Relaxed structures: I41/amd Sn(100) on P-6m2 TaN(10-10)

4 cells of Sn(100) on 9 of TaN(10-10), with [001] along [1-21-6]; the film is strained by +3.2% and −1.0% in the plane and −1.3% along its normal. The learned potential PET-MAD placed the film on the substrate, for up to three pairs of terminations. DFT then relaxed up to 6 Å on each side of the interface, with the rest of the substrate held and the rest of the film rigid, and the same atoms of each slab alone.

The interface (N45Sn32Ta45), relaxed in r2SCAN+rVV10:
122
Lattice="-5.7615 2.9305 0 -2.8808 -11.722 0 0 0 35.84" pbc="T T F"
Ta -2.88 -11.72 7.053
Ta -5.761 -8.79 7.053
Ta -2.88 -8.79 7.053
Ta -5.761 -5.859 7.053
Ta -2.88 -5.859 7.053
Ta -5.761 -2.929 7.053
Ta -2.88 -2.929 7.053
Ta -5.761 0.002 7.053
Ta -2.88 0.002 7.053
N -4.322 -10.255 7.888
N -7.203 -7.325 7.888
N -4.322 -7.325 7.888
N -7.203 -4.394 7.888
N -4.322 -4.394 7.888
N -1.442 -4.394 7.888
N -4.322 -1.464 7.888
N -1.442 -1.464 7.888
N -4.322 1.467 7.888
Ta -2.879 -10.256 9.571
Ta -5.76 -7.326 9.571
Ta -2.879 -7.326 9.571
Ta -5.76 -4.395 9.571
Ta -2.879 -4.396 9.571
Ta -5.76 -1.465 9.571
Ta -2.879 -1.465 9.571
Ta -5.76 1.466 9.571
Ta -2.879 1.466 9.571
N -7.205 -8.793 10.422
N -4.324 -8.793 10.422
N -7.205 -5.862 10.422
N -4.324 -5.862 10.422
N -1.443 -5.862 10.422
N -4.324 -2.932 10.422
N -1.443 -2.932 10.422
N -4.324 -0.001 10.422
N -1.443 -0.001 10.422
Ta -5.761 -8.791 12.105
Ta -2.881 -8.791 12.105
Ta -5.761 -5.861 12.105
Ta -2.881 -5.861 12.105
Ta -5.761 -2.93 12.105
Ta -2.881 -2.93 12.105
Ta -5.761 0 12.105
Ta -2.881 0 12.105
Ta 0 0 12.105
N -4.321 -10.257 12.951
N -7.202 -7.326 12.951
N -4.321 -7.326 12.951
N -7.202 -4.396 12.951
N -4.321 -4.396 12.951
N -1.44 -4.396 12.951
N -4.321 -1.465 12.951
N -1.44 -1.465 12.951
N -4.321 1.465 12.951
Ta -2.88 -10.256 14.65
Ta -5.76 -7.325 14.65
Ta -2.879 -7.328 14.646
Ta -5.758 -4.396 14.646
Ta -2.88 -4.395 14.641
Ta -5.761 -1.463 14.642
Ta -2.882 -1.462 14.647
Ta -5.761 1.468 14.646
Ta -2.881 1.466 14.65
N -7.201 -8.789 15.501
N -4.32 -8.791 15.499
N -7.198 -5.859 15.498
N -4.319 -5.861 15.494
N -7.199 -2.933 15.479
N -4.32 -2.928 15.492
N -1.442 -2.925 15.48
N -4.322 0.003 15.498
N -1.443 0.001 15.498
Ta -5.76 -8.787 17.196
Ta -2.872 -8.784 17.194
Ta -5.75 -5.848 17.198
Ta -2.862 -5.845 17.189
Ta -5.766 -2.918 17.191
Ta -2.874 -2.944 17.19
Ta -5.78 -0.008 17.191
Ta -2.886 -0.004 17.197
Ta -0.004 0 17.195
N -1.44 -4.393 17.808
N -4.321 -10.264 17.889
N -7.197 -7.311 17.89
N -4.314 -7.334 17.891
N -7.189 -4.385 17.878
N -4.301 -4.398 17.883
N -4.335 -1.457 17.894
N -1.451 -1.469 17.88
N -4.324 1.477 17.893
Sn -4.216 -7.42 20.228
Sn -6.941 -3.902 20.246
Sn -4.827 -1.452 20.208
Sn -4.414 1.594 20.223
Sn -4.36 -10.481 20.27
Sn -7.155 -7.083 20.264
Sn -3.668 -4.425 20.277
Sn -1.675 -1.85 20.268
Sn -1.884 -5.354 23.182
Sn -4.8 -3.92 23.236
Sn -7.772 -8.986 23.348
Sn -0.894 -2.58 23.313
Sn -3.786 -1.105 23.317
Sn -4.965 -10.39 23.351
Sn -3.73 -7.699 23.36
Sn -6.667 -6.244 23.364
Sn -3.82 -10.979 26.154
Sn -6.7 -9.513 26.154
Sn -4.916 -7.14 26.156
Sn -7.797 -5.675 26.156
Sn -3.82 -4.385 26.154
Sn -6.7 -2.92 26.154
Sn -2.035 -2.012 26.156
Sn -4.916 -0.546 26.156
Sn -5.141 -10.319 28.844
Sn -8.022 -8.854 28.844
Sn -3.616 -7.798 28.85
Sn -6.497 -6.333 28.85
Sn -2.261 -5.191 28.844
Sn -5.141 -3.726 28.844
Sn -0.735 -2.669 28.85
Sn -3.616 -1.204 28.85

The strained slab of I41/amd Sn(100) alone (Sn32), relaxed in r2SCAN+rVV10:
32
Lattice="-5.7615 2.9305 0 -2.8808 -11.722 0 0 0 21.6" pbc="T T F"
Sn -3.579 -11.038 6.691
Sn -6.454 -9.576 6.685
Sn -2.16 -8.464 6.695
Sn -5.047 -6.995 6.694
Sn -3.578 -4.445 6.691
Sn -6.461 -2.979 6.688
Sn -2.167 -1.867 6.689
Sn -5.049 -0.401 6.696
Sn -4.947 -10.341 9.396
Sn -7.823 -8.878 9.391
Sn -3.671 -7.692 9.399
Sn -6.553 -6.228 9.401
Sn -2.068 -5.211 9.395
Sn -4.951 -3.745 9.395
Sn -0.8 -2.559 9.398
Sn -3.676 -1.097 9.398
Sn -3.762 -10.937 12.255
Sn -6.643 -9.472 12.255
Sn -4.858 -7.098 12.257
Sn -7.739 -5.633 12.257
Sn -3.762 -4.343 12.255
Sn -6.643 -2.878 12.255
Sn -1.978 -1.97 12.257
Sn -4.858 -0.505 12.257
Sn -5.084 -10.278 14.945
Sn -7.965 -8.813 14.945
Sn -2.203 -5.149 14.945
Sn -5.084 -3.684 14.945
Sn -3.559 -7.756 14.95
Sn -6.439 -6.291 14.95
Sn -0.678 -2.628 14.95
Sn -3.559 -1.163 14.95
